Relaxed surfaces of PdF4 (Fdd2)

Miller indices refer to the conventional cell with roughly a = 9.2 Å, b = 9.2 Å, c = 5.8 Å. A slab's termination, or an adsorbate's site, needn't be the most stable one. Unless it was free, the lattice is the bulk crystal's, which may come from another functional.

A (011) slab (40 F and 10 Pd atoms), relaxed in r2SCAN+rVV10 with the first 20 atoms held:
50
Lattice="5.4918 0 0 0 9.0782 0 0 0 26.2895" pbc="T T F"
Pd 4.164 2.27 11.058
Pd 1.418 4.539 11.058
F 0.143 3.348 11.905
F 2.889 3.461 11.905
F 0.158 7.877 11.97
F 2.904 8.009 11.97
F 1.513 1.069 12.799
F 4.209 1.191 12.755
F 1.463 5.617 12.755
F 4.259 5.74 12.799
Pd 2.857 0 13.473
Pd 0.111 6.809 13.473
F 1.582 7.887 14.32
F 4.328 8 14.32
F 1.597 3.338 14.385
F 4.343 3.47 14.385
F 2.902 1.078 15.169
F 0.206 1.201 15.213
F 2.952 5.608 15.213
F 0.156 5.73 15.169
F 2.801 7.812 7.097
F 0.055 8.075 7.097
F 4.11 1.051 7.949
F 1.364 5.757 7.949
F 1.257 1.186 7.962
F 4.003 5.623 7.962
Pd 5.481 0.026 8.613
Pd 2.735 6.782 8.613
F 4.174 7.865 9.453
F 1.428 8.021 9.453
F 4.224 3.333 9.562
F 1.478 3.476 9.562
F 0.004 1.059 10.35
F 2.749 5.75 10.35
F 2.817 1.203 10.397
F 0.071 5.606 10.397
Pd 1.558 2.265 15.88
Pd 4.304 4.544 15.88
F 0.264 3.442 16.742
F 3.01 3.366 16.742
F 1.696 7.348 17.311
F 4.442 8.539 17.311
F 1.658 1.129 17.514
F 4.404 5.68 17.514
Pd 3.421 7.174 18.373
Pd 0.675 8.713 18.373
F 5.291 0.89 19.413
F 2.545 5.918 19.413
F 5.178 7.302 19.365
F 2.432 8.585 19.365

A (010) slab (24 F and 6 Pd atoms), relaxed in r2SCAN+rVV10:
30
Lattice="5.3391 0 0 -2.3789 4.7798 0 0 0 29.132" pbc="T T F"
F 1.646 3.086 7.647
F 0.073 0.593 7.934
F 2.825 0.466 8.618
Pd 1.98 4.303 8.986
F 3.681 3.167 9.373
F 1.012 2.994 10.203
F 4.775 0.778 10.49
Pd -0.719 2.678 10.987
F -0.831 4.43 11.596
F 2.912 2.101 11.818
F 0.233 2.086 12.601
F 1.715 4.38 12.605
Pd 1.956 2.735 13.394
F 2.122 0.889 14.184
F 3.555 3.256 14.156
F 0.933 3.279 14.948
F 4.744 0.867 14.976
Pd 3.145 0.345 15.738
F 2.904 1.99 16.527
F -0.957 4.476 16.531
F 1.722 4.491 17.314
F 0.358 2.04 17.536
Pd 0.471 0.288 18.145
F 3.585 3.168 18.642
F 2.201 0.604 18.929
F 4.87 0.777 19.759
Pd 3.169 1.913 20.146
F 1.635 2.855 20.514
F -1.116 2.983 21.198
F 2.835 0.696 21.485
